Relaxed structures: P-4m2 InGaP2(100) [zincblende (110)] on Pnma Sb2S3(100)

2 cells of InGaP2(100) on 1 of Sb2S3(100), with [010] along [010]; the film is strained by −1.7% and −3.7% in the plane and +1.7% along its normal. The learned potential PET-MAD placed the film on the substrate, for up to three pairs of terminations. DFT then relaxed up to 6 Å on each side of the interface, with the rest of the substrate held and the rest of the film rigid, and the same atoms of each slab alone.

The interface (12 Ga, 12 In, 24 P, 24 S and 16 Sb atoms), relaxed in r2SCAN+rVV10:
88
Lattice="3.8389 0 0 0 11.2201 0 0 0 60.48" pbc="T T F"
S 0.951 2.081 6.798
Sb 2.872 0.428 7.488
S 2.871 4.945 7.539
S 0.956 9.772 8.615
Sb 0.952 3.829 8.726
Sb 2.875 7.598 9.476
S 2.874 1.307 9.758
S 0.954 6.249 10.51
Sb 0.949 10.801 10.851
S 2.873 9.023 11.527
S 0.96 3.47 12.529
Sb 2.879 5.224 13.181
S 2.879 0.681 13.453
S 0.96 6.979 14.301
Sb 0.96 1.948 14.546
Sb 2.879 9.272 15.202
S 2.879 4.241 15.447
S 0.96 10.539 16.295
Sb 0.96 5.997 16.567
S 2.879 7.751 17.219
S 0.96 2.14 18.25
Sb 2.879 0.387 18.903
S 2.879 4.929 19.174
S 0.96 9.851 20.023
Sb 0.96 3.662 20.268
Sb 2.879 7.558 20.924
S 2.879 1.369 21.168
S 0.96 6.291 22.017
Sb 0.96 10.834 22.289
S 2.879 9.08 22.941
S 0.975 3.502 23.987
Sb 2.904 5.362 24.726
S 2.893 0.707 24.924
S 0.976 6.951 25.801
Sb 0.975 2.181 26.04
Sb 2.892 9.754 26.377
S 2.895 4.128 26.907
S 0.973 10.586 27.766
Sb 0.977 6.059 28.202
S 2.897 7.713 28.775
P 0.991 4.715 30.955
P 0.989 10.501 30.987
In 2.908 8.954 31.17
In 2.91 3.265 31.479
P 2.91 7.202 33.01
Ga 0.99 0.15 33.132
Ga 0.991 5.866 33.073
P 2.909 1.51 33.197
P 0.99 4.647 35.131
In 2.91 8.602 35.12
In 2.91 3.058 35.182
P 0.99 10.191 35.184
Ga 0.99 0.234 37.181
P 2.91 1.554 37.182
Ga 0.99 5.844 37.181
P 2.91 7.163 37.182
In 2.91 3.029 39.209
P 0.991 4.612 39.208
In 2.91 8.639 39.209
P 0.991 10.222 39.208
Ga 0.99 0.234 41.234
P 2.91 1.554 41.236
Ga 0.99 5.844 41.234
P 2.91 7.163 41.236
In 2.91 3.029 43.263
P 0.991 4.612 43.262
In 2.91 8.639 43.263
P 0.991 10.222 43.262
Ga 0.99 0.234 45.288
P 2.91 1.554 45.29
Ga 0.99 5.844 45.288
P 2.91 7.163 45.29
In 2.91 3.029 47.316
P 0.991 4.612 47.316
In 2.91 8.639 47.316
P 0.991 10.222 47.316
Ga 0.993 0.261 49.3
Ga 0.993 5.871 49.3
P 2.913 1.592 49.378
P 2.913 7.202 49.378
P 0.997 4.598 51.297
P 0.997 10.209 51.297
In 2.917 3.015 51.503
In 2.917 8.625 51.503
Ga 0.99 0.602 52.96
Ga 0.99 6.212 52.96
P 2.91 1.67 53.689
P 2.91 7.279 53.689

The strained slab of P-4m2 InGaP2(100) [zincblende (110)] alone (12 Ga, 12 In and 24 P atoms), relaxed in r2SCAN+rVV10:
48
Lattice="3.8389 0 0 0 11.2201 0 0 0 35.84" pbc="T T F"
P 0.988 4.809 6.529
P 0.988 10.419 6.529
In 2.908 3.39 7.098
In 2.908 9 7.098
Ga 0.99 0.187 8.685
P 2.909 1.532 8.738
Ga 0.99 5.798 8.685
P 2.909 7.142 8.738
In 2.909 3.007 10.789
P 0.989 4.598 10.761
In 2.909 8.617 10.789
P 0.989 10.207 10.761
Ga 0.988 0.202 12.798
P 2.908 1.521 12.8
Ga 0.988 5.812 12.798
P 2.908 7.131 12.8
In 2.908 2.996 14.826
P 0.989 4.579 14.826
In 2.908 8.606 14.826
P 0.989 10.19 14.826
Ga 0.988 0.202 16.852
P 2.908 1.521 16.854
Ga 0.988 5.812 16.852
P 2.908 7.131 16.854
In 2.908 2.996 18.88
P 0.989 4.579 18.88
In 2.908 8.606 18.88
P 0.989 10.19 18.88
Ga 0.988 0.202 20.906
P 2.908 1.521 20.908
Ga 0.988 5.812 20.906
P 2.908 7.131 20.908
In 2.908 2.996 22.934
P 0.989 4.579 22.933
In 2.908 8.606 22.934
P 0.989 10.19 22.933
Ga 0.991 0.228 24.918
Ga 0.991 5.838 24.918
P 2.911 1.56 24.996
P 2.911 7.17 24.996
P 0.995 4.566 26.914
P 0.995 10.176 26.914
In 2.915 2.983 27.12
In 2.915 8.593 27.12
Ga 0.988 0.57 28.578
Ga 0.988 6.18 28.578
P 2.908 1.637 29.307
P 2.908 7.247 29.307

The interface (12 Ga, 12 In, 24 P, 24 S and 16 Sb atoms), relaxed in r2SCAN+rVV10:
88
Lattice="3.8389 0 0 0 11.2201 0 0 0 60.48" pbc="T T F"
S 0.951 2.081 6.77
Sb 2.872 0.428 7.459
S 2.871 4.945 7.511
S 0.956 9.772 8.587
Sb 0.952 3.829 8.698
Sb 2.875 7.598 9.447
S 2.874 1.307 9.73
S 0.954 6.249 10.482
Sb 0.949 10.801 10.823
S 2.873 9.023 11.498
S 0.96 3.47 12.5
Sb 2.879 5.224 13.153
S 2.879 0.681 13.424
S 0.96 6.979 14.273
Sb 0.96 1.948 14.518
Sb 2.879 9.272 15.174
S 2.879 4.241 15.418
S 0.96 10.539 16.267
Sb 0.96 5.997 16.539
S 2.879 7.751 17.191
S 0.96 2.14 18.222
Sb 2.879 0.387 18.874
S 2.879 4.929 19.146
S 0.96 9.851 19.995
Sb 0.96 3.662 20.239
Sb 2.879 7.558 20.895
S 2.879 1.369 21.14
S 0.96 6.291 21.989
Sb 0.96 10.834 22.26
S 2.879 9.08 22.913
S 0.961 3.595 24.022
Sb 2.881 5.445 24.83
S 2.88 0.754 24.857
Sb 0.961 2.236 26.045
S 0.961 6.973 25.999
Sb 2.879 9.83 26.241
S 2.88 4.072 26.932
S 0.96 10.505 27.713
Sb 0.961 5.911 28.373
S 2.88 7.387 29.321
P 0.962 4.702 31.023
P 0.963 10.318 30.976
Ga 2.882 6.003 31.406
Ga 2.883 0.15 31.719
In 0.963 3.36 33.164
In 0.963 8.978 33.153
P 2.883 7.393 33.298
P 2.882 1.784 33.359
Ga 2.883 0.507 35.35
P 0.963 4.802 35.256
Ga 2.883 6.141 35.307
P 0.963 10.397 35.267
P 2.883 1.768 37.327
In 0.963 3.351 37.327
P 2.883 7.378 37.327
In 0.963 8.961 37.327
Ga 2.882 0.535 39.353
P 0.963 4.826 39.355
Ga 2.882 6.145 39.353
P 0.963 10.436 39.355
P 2.883 1.768 41.38
In 0.963 3.351 41.381
P 2.883 7.378 41.38
In 0.963 8.961 41.381
Ga 2.882 0.535 43.406
P 0.963 4.826 43.408
Ga 2.882 6.145 43.406
P 0.963 10.436 43.408
P 2.883 1.768 45.434
In 0.963 3.351 45.435
P 2.883 7.378 45.434
In 0.963 8.961 45.435
Ga 2.882 0.535 47.46
P 0.963 4.826 47.462
Ga 2.882 6.145 47.46
P 0.963 10.436 47.462
P 2.885 1.745 49.497
In 0.966 3.334 49.459
P 2.885 7.355 49.497
In 0.966 8.944 49.459
P 0.969 4.806 51.512
P 0.969 10.416 51.512
Ga 2.889 0.531 51.563
Ga 2.889 6.141 51.563
In 0.962 2.948 53.146
In 0.962 8.558 53.146
P 2.883 1.536 53.727
P 2.883 7.146 53.727

The strained slab of P-4m2 InGaP2(100) [zincblende (110)] alone (12 Ga, 12 In and 24 P atoms), relaxed in r2SCAN+rVV10:
48
Lattice="3.8389 0 0 0 11.2201 0 0 0 35.84" pbc="T T F"
P 0.964 4.688 6.515
P 0.964 10.298 6.514
Ga 2.883 0.136 7.268
Ga 2.883 5.746 7.268
In 0.965 3.356 8.702
In 0.965 8.966 8.702
P 2.885 1.77 8.919
P 2.885 7.38 8.919
P 0.965 4.767 10.832
P 0.965 10.377 10.832
Ga 2.885 0.495 10.918
Ga 2.884 6.105 10.918
P 2.884 1.748 12.906
In 0.964 3.331 12.906
P 2.884 7.358 12.906
In 0.964 8.941 12.906
Ga 2.883 0.515 14.932
P 0.964 4.806 14.934
Ga 2.883 6.125 14.932
P 0.964 10.416 14.934
P 2.884 1.748 16.96
In 0.964 3.331 16.96
P 2.884 7.358 16.96
In 0.964 8.941 16.96
Ga 2.883 0.515 18.986
P 0.964 4.806 18.988
Ga 2.883 6.125 18.986
P 0.964 10.416 18.988
P 2.884 1.748 21.014
In 0.964 3.331 21.014
P 2.884 7.358 21.014
In 0.964 8.941 21.014
Ga 2.883 0.515 23.04
P 0.964 4.806 23.041
Ga 2.883 6.125 23.04
P 0.964 10.416 23.041
In 0.967 3.315 25.039
In 0.967 8.925 25.039
P 2.887 1.725 25.076
P 2.887 7.335 25.076
Ga 2.89 0.511 27.142
P 0.97 4.786 27.091
Ga 2.89 6.122 27.142
P 0.97 10.396 27.091
In 0.963 2.928 28.726
In 0.963 8.538 28.726
P 2.885 1.517 29.306
P 2.885 7.127 29.306
